Relaxed structures from a DFT study of the aqueous equilibrium [Cu(C2H6O7P2)(H2O)3] + H2O ⇌ [Cu(C2H5O7P2)(H2O)4]⁻ + H⁺; ligand, in any protonation state: 1-hydroxyethane-1,1-diphosphonate

They can include metastable forms and fragments. Learned potentials proposed many of the starting structures.

A dissolved species (2 C, 1 Cu, 11 H, 10 O and 2 P atoms, charge -1, doublet), relaxed in B3LYP-D4 in a continuum of water:
26
pbc="F F F"
Cu -1.165 -0.788 0.479
O -0.052 0.465 1.458
P 1.453 0.55 1.014
O 2.176 1.646 1.761
O 2.073 -0.838 1.063
C 1.373 1.161 -0.768
C 1.847 0.112 -1.774
O 2.209 2.326 -0.878
P -0.356 1.673 -1.183
O -1.257 0.434 -1.086
O -0.421 2.413 -2.478
O -0.779 2.704 -0.012
H 2.882 -0.182 -1.548
H 1.216 -0.787 -1.733
H 1.811 0.517 -2.797
O -2.821 -0.485 1.926
O -0.055 -2.349 1.297
O -2.353 -2.078 -0.531
H 2.425 2.594 0.037
H -0.77 2.231 0.847
H -3.307 -1.293 2.153
H -2.495 -0.141 2.774
H 0.863 -1.932 1.248
H -0.025 -3.144 0.742
H -2.436 -1.811 -1.462
H -2.037 -2.998 -0.551

A dissolved species (2 C, 1 Cu, 11 H, 10 O and 2 P atoms, charge -1, doublet), relaxed in B3LYP-D4 in a continuum of water:
26
pbc="F F F"
Cu 1.257 -0.718 0.347
O 0.007 0.242 1.483
P -0.648 1.517 0.839
O -1.673 2.124 1.767
O 0.446 2.44 0.322
C -1.651 0.835 -0.605
C -1.116 1.293 -1.962
O -3.01 1.286 -0.46
P -1.672 -1.015 -0.545
O -0.228 -1.513 -0.704
O -2.658 -1.592 -1.505
O -2.175 -1.378 0.947
H -0.086 0.942 -2.118
H -1.746 0.9 -2.775
H -1.118 2.391 -2.014
O 2.562 0.899 0.358
O 1.917 -1.962 2.067
O 2.572 -1.729 -0.82
H -3.075 1.67 0.436
H -1.524 -1.028 1.594
H 1.875 1.639 0.359
H 3.043 0.981 1.197
H 2.125 -2.88 1.83
H 1.228 -2.027 2.748
H 3.232 -1.145 -1.229
H 2.119 -2.171 -1.558

A dissolved species (2 C, 1 Cu, 13 H, 11 O and 2 P atoms, charge -1, doublet), relaxed in B3LYP-D4 in a continuum of water:
29
pbc="F F F"
Cu 0.267 1.939 0.702
O -1.052 -1.469 1.067
P 0.173 -1.892 0.296
O 1.519 -1.398 0.766
O 0.292 -3.509 0.356
C -0.087 -1.546 -1.503
C 1.091 -2.083 -2.313
O -1.264 -2.279 -1.907
P -0.383 0.263 -1.868
O 0.622 1.051 -0.979
O -0.11 0.488 -3.335
O -1.821 0.557 -1.426
H 2.008 -1.525 -2.08
H 1.265 -3.147 -2.092
H 0.884 -1.978 -3.387
O 0.523 3.566 1.943
O -1.439 2.696 -0.037
O 1.945 1.089 1.393
O -0.987 0.871 2.268
H -0.548 -3.962 0.168
H -2.043 -1.792 -1.589
H 0.996 3.366 2.769
H -0.308 3.989 2.217
H -1.768 1.906 -0.593
H -2.095 2.836 0.665
H 1.827 0.105 1.177
H 2.023 1.146 2.359
H -0.484 0.758 3.089
H -1.047 -0.046 1.873

A dissolved species (2 C, 1 Cu, 13 H, 11 O and 2 P atoms, charge -1, doublet), relaxed in B3LYP-D4 in a continuum of water:
29
pbc="F F F"
Cu 0.226 1.916 0.734
O -1.082 -1.436 1.12
P 0.139 -1.874 0.351
O 1.486 -1.375 0.812
O 0.255 -3.491 0.432
C -0.126 -1.555 -1.453
C 1.057 -2.091 -2.257
O -1.297 -2.304 -1.845
P -0.445 0.245 -1.842
O 0.554 1.062 -0.971
O -0.184 0.453 -3.314
O -1.886 0.522 -1.396
H 1.968 -1.52 -2.033
H 1.242 -3.149 -2.021
H 0.847 -2.003 -3.332
O 0.532 3.611 1.892
O -1.547 2.594 0.086
O 1.921 1.107 1.447
O -0.89 0.864 2.384
H -0.586 -3.945 0.257
H -2.079 -1.815 -1.54
H 1.016 3.433 2.715
H -0.283 4.066 2.162
H -1.848 1.815 -0.505
H -2.18 2.646 0.82
H 2.698 1.415 0.952
H 1.817 0.125 1.21
H -0.317 0.727 3.154
H -1.005 -0.044 1.98

A dissolved species (2 C, 1 Cu, 9 H, 9 O and 2 P atoms, charge -1, doublet), relaxed in B3LYP-D4 in a continuum of water:
23
pbc="F F F"
Cu -0.484 -0.761 -1.799
O -0.078 1.075 -1.556
P 0.812 1.417 -0.306
O 1.891 0.333 -0.156
O 1.283 2.841 -0.348
C -0.384 1.177 1.105
C 0.19 1.681 2.426
O -1.576 1.934 0.831
P -0.862 -0.608 1.226
O -1.495 -0.988 -0.128
O -1.725 -0.915 2.403
O 0.546 -1.364 1.384
H 0.436 2.749 2.342
H -0.542 1.55 3.236
H 1.104 1.132 2.691
O 1.467 -1.097 -2.4
O -1.242 -2.39 -2.635
H -1.869 1.736 -0.074
H 1.242 -0.898 0.832
H 1.898 -0.647 -1.621
H 1.736 -2.029 -2.365
H -1.743 -2.949 -2.016
H -0.602 -2.978 -3.073

A dissolved species (2 C, 1 Cu, 11 H, 10 O and 2 P atoms, charge -1, doublet), relaxed in B3LYP-D4 in a continuum of water:
26
pbc="F F F"
Cu 1.707 -0.66 -0.82
O 1.506 -0.258 1.066
P 0.644 0.938 1.577
O 0.972 2.188 0.765
O 0.744 1.074 3.081
C -1.164 0.496 1.294
C -1.967 1.744 0.909
O -1.68 -0.048 2.522
P -1.309 -0.81 0
O -0.523 -0.356 -1.21
O -0.967 -2.167 0.562
O -2.883 -0.895 -0.366
H -3.043 1.511 0.909
H -1.686 2.113 -0.087
H -1.789 2.55 1.638
O 1.461 -2.62 -0.324
O 2.28 1.232 -1.207
O 2.273 -1.21 -2.68
H 1.782 1.757 -0.482
H 2.282 -0.486 -3.329
H 1.426 -3.222 -1.084
H -1.051 0.228 3.219
H 0.53 -2.608 0.064
H -3.218 -0.141 -0.881
H 1.954 1.558 -2.061
H 1.72 -1.907 -3.074

A dissolved species (2 C, 1 Cu, 11 H, 10 O and 2 P atoms, charge -1, doublet), relaxed in B3LYP-D4 in a continuum of water:
26
pbc="F F F"
Cu 1.678 -0.624 -0.922
O 1.539 -0.271 0.979
P 0.71 0.923 1.548
O 1.036 2.191 0.762
O 0.856 1.015 3.051
C -1.111 0.517 1.304
C -1.906 1.787 0.977
O -1.6 -0.055 2.531
P -1.31 -0.746 -0.025
O -0.551 -0.277 -1.243
O -0.975 -2.122 0.499
O -2.872 -0.702 -0.446
H -2.984 1.569 1.008
H -1.656 2.173 -0.02
H -1.689 2.572 1.717
O 1.421 -2.595 -0.47
O 2.277 1.268 -1.271
O 2.178 -1.125 -2.813
H 1.809 1.782 -0.519
H 1.611 -1.813 -3.202
H 1.359 -3.178 -1.244
H -0.95 0.193 3.217
H 0.502 -2.582 -0.057
H -3.463 -1.146 0.186
H 1.935 1.625 -2.107
H 2.155 -0.383 -3.441

A dissolved species (2 C, 1 Cu, 13 H, 11 O and 2 P atoms, charge -1, doublet), relaxed in B3LYP-D4 in a continuum of water:
29
pbc="F F F"
Cu -0.343 0.806 -1.862
O -0.908 1.371 -0.111
P -0.033 1.332 1.179
O -0.365 2.48 2.093
O 1.452 1.21 0.785
C -0.536 -0.267 2.013
C -0.2 -0.225 3.502
O -1.967 -0.394 1.897
P 0.231 -1.774 1.24
O 1.782 -1.368 1.098
O 0.138 -2.966 2.145
O -0.368 -1.964 -0.149
H 0.886 -0.144 3.655
H -0.683 0.642 3.974
H -0.552 -1.141 3.999
O -1.795 -0.597 -1.854
O 1.078 -0.976 -2.158
O 1.276 2 -1.72
O -0.496 1.083 -3.89
H -2.207 -0.226 0.97
H 1.857 -0.386 0.89
H -1.435 -1.187 -1.124
H -2.626 -0.229 -1.512
H 1.976 -0.735 -1.882
H 0.71 -1.506 -1.406
H 1.561 1.781 -0.779
H 1.999 1.714 -2.303
H -0.758 0.282 -4.375
H 0.325 1.386 -4.314

A dissolved species (2 C, 1 Cu, 11 H, 10 O and 2 P atoms, charge -1, doublet), relaxed in B3LYP-D4 in a continuum of water:
26
pbc="F F F"
Cu 0.228 -0.899 -1.285
O 0.042 -1.646 0.543
P 0.282 -0.793 1.795
O -0.037 -1.461 3.09
O 1.843 -0.371 1.833
C -0.623 0.807 1.589
C -0.559 1.633 2.874
O -1.993 0.459 1.312
P 0.058 1.752 0.105
O 1.018 0.732 -0.606
O -1.176 1.99 -0.768
O 0.822 2.965 0.554
H -1.059 1.093 3.692
H -1.066 2.598 2.729
H 0.481 1.83 3.171
O 2.133 -1.435 -2.293
O -0.831 0.224 -2.69
O -0.635 -2.585 -2.003
H 2.095 0.027 0.973
H -2.217 0.894 0.465
H 2.042 -1.777 -3.197
H 2.708 -0.658 -2.375
H -1.102 0.984 -2.091
H -1.652 -0.21 -2.97
H -0.437 -2.777 -2.935
H -0.365 -3.378 -1.509

A dissolved species (2 C, 1 Cu, 9 H, 9 O and 2 P atoms, charge -1, doublet), relaxed in B3LYP-D4 in a continuum of water:
23
pbc="F F F"
Cu 0.153 -0.754 -1.608
O 1.365 -0.767 0.298
P 0.589 -0.566 1.584
O 1.353 -0.503 2.868
O -0.501 -1.754 1.734
C -0.463 0.945 1.351
C 0.4 2.211 1.417
O -1.435 0.94 2.41
P -1.354 0.832 -0.277
O -1.581 -0.697 -0.546
O -0.314 1.173 -1.386
O -2.581 1.684 -0.212
H -0.214 3.101 1.21
H 0.831 2.312 2.424
H 1.218 2.178 0.685
O 0.114 -2.734 -1.978
O 1.676 -0.505 -2.912
H -1.1 -1.724 0.952
H -2.103 1.616 2.205
H -0.425 -3.217 -1.329
H 0.988 -3.16 -1.962
H 1.602 -1.029 -3.728
H 1.783 0.418 -3.2

A dissolved species (2 C, 1 Cu, 13 H, 11 O and 2 P atoms, charge -1, doublet), relaxed in B3LYP-D4 in a continuum of water:
29
pbc="F F F"
Cu 0.15 -0.668 -1.464
O 1.426 0.607 -0.592
P 0.781 1.729 0.234
O 1.716 2.654 0.941
O -0.198 2.511 -0.736
C -0.353 0.896 1.443
C -1.255 1.917 2.139
O -1.133 0.001 0.621
P 0.58 -0.118 2.688
O 1.221 0.767 3.709
O 1.432 -1.146 1.982
O -0.625 -0.905 3.453
H -0.662 2.645 2.708
H -1.854 2.458 1.392
H -1.941 1.41 2.834
O -1.254 -2.028 -2.156
O 0.875 -2.178 -0.33
O 1.652 -1.239 -3.185
O -0.802 0.76 -2.387
H -1.851 -0.387 1.146
H -0.915 -1.709 2.991
H -0.898 -2.922 -2.293
H -1.629 -1.758 -3.011
H 1.704 -2.527 -0.694
H 1.108 -1.792 0.578
H 2.363 -0.578 -3.202
H 1.243 -1.177 -4.062
H -0.517 1.843 -1.515
H -0.362 0.932 -3.232

A dissolved species with 12 outer waters (2 C, 1 Cu, 35 H, 22 O and 2 P atoms, charge -1, doublet), relaxed in B3LYP-D4 in a continuum of water:
62
pbc="F F F"
Cu 1.325 -0.627 -0.076
O 0.076 0.689 0.563
P -0.607 1.749 -0.332
O -1.492 2.648 0.53
O 0.421 2.48 -1.188
C -1.829 0.889 -1.471
C -1.764 1.49 -2.88
O -3.148 1.086 -0.926
P -1.541 -0.94 -1.579
O -0.043 -1.201 -1.648
O -2.329 -1.513 -2.734
O -2.184 -1.586 -0.275
H -0.808 1.258 -3.37
H -2.58 1.084 -3.494
H -1.872 2.584 -2.83
O 2.451 0.796 -1.097
O 0.959 -1.7 1.633
O 2.749 -1.963 -0.524
H -3.07 1.794 -0.257
H -1.873 -1.342 0.645
H 1.767 1.507 -1.271
H 3.022 1.177 -0.37
H 0.983 -2.682 1.447
H 0.032 -1.509 1.937
H 3.118 -1.785 -1.433
H 2.432 -2.881 -0.521
O 0.807 -4.279 0.962
H 0.614 -4.241 -0.014
H 1.596 -4.834 1.049
O 3.566 -0.981 -2.865
H 4.523 -0.894 -2.994
H 3.282 -0.143 -2.434
O 3.652 1.855 1.046
H 3.113 2.681 0.955
H 3.217 1.335 1.758
O 0.356 -3.94 -1.685
H -0.524 -4.209 -2.035
H 0.306 -2.955 -1.704
O -2.041 1.353 2.94
H -1.929 1.821 2.078
H -1.207 1.568 3.424
O -2.203 -4.244 -2.795
H -2.875 -4.576 -2.18
H -2.317 -3.259 -2.788
O -0.03 4.18 2.239
H -0.639 3.699 1.619
H -0.5 4.981 2.514
O 2.363 0.31 3.035
H 1.96 -0.506 2.668
H 2.952 0.012 3.744
O -4.931 -0.519 -2.527
H -4.086 -0.992 -2.705
H -4.626 0.195 -1.937
O 2.077 4.024 0.434
H 1.431 4.223 1.147
H 1.527 3.527 -0.218
O -1.59 -1.168 2.261
H -1.794 -0.229 2.553
H -2.103 -1.759 2.831
O 0.402 2.092 4.037
H 0.376 2.878 3.447
H 1.083 1.493 3.659

A dissolved species with 12 outer waters (2 C, 1 Cu, 35 H, 22 O and 2 P atoms, charge -1, doublet), relaxed in B3LYP-D4 in a continuum of water:
62
pbc="F F F"
Cu 1.235 -0.656 -0.006
O -0.143 0.453 0.839
P -0.726 1.609 -0.034
O -1.879 2.285 0.69
O 0.391 2.526 -0.5
C -1.518 0.747 -1.502
C -0.755 0.985 -2.805
O -2.852 1.256 -1.651
P -1.607 -1.079 -1.183
O -0.195 -1.619 -0.993
O -2.394 -1.783 -2.252
O -2.442 -1.234 0.181
H 0.27 0.596 -2.74
H -1.265 0.482 -3.641
H -0.706 2.061 -3.017
O 2.532 0.99 0.065
O 1.826 -1.605 1.899
O 2.56 -1.757 -1.033
H -3.11 1.659 -0.801
H -1.943 -0.887 0.945
H 1.898 1.729 -0.14
H 2.785 1.08 1.025
H 2.115 -2.526 1.712
H 1.126 -1.639 2.604
H 3.425 -1.276 -1.129
H 2.231 -1.92 -1.967
O -0.163 4.795 -1.883
H 0.03 3.974 -1.364
H -0.159 5.507 -1.227
O -2.662 -1.564 3.391
H -2.91 -2.182 2.687
H -2.93 -0.672 3.053
O 3.098 0.79 2.687
H 2.883 -0.159 2.561
H 2.259 1.149 3.056
O 2.679 -3.945 0.697
H 2.747 -3.3 -0.041
H 3.589 -4.232 0.868
O -4.394 -0.295 -3.468
H -4.095 0.472 -2.943
H -3.764 -0.976 -3.146
O -0.782 -2.785 -4.207
H -0.897 -3.747 -4.2
H -1.397 -2.45 -3.507
O 0.039 -1.372 3.927
H -0.915 -1.504 3.707
H 0.141 -0.396 3.945
O 0.468 1.33 3.353
H 0.254 1.007 2.444
H -0.05 2.164 3.421
O -1.2 3.552 3.037
H -0.735 4.378 2.838
H -1.454 3.181 2.156
O -3.408 0.92 2.501
H -2.838 1.376 1.832
H -3.447 1.534 3.249
O 4.686 -0.116 -1.242
H 4.08 0.513 -0.791
H 5.413 -0.262 -0.617
O 1.779 -2.09 -3.544
H 0.85 -2.365 -3.757
H 2.346 -2.703 -4.037
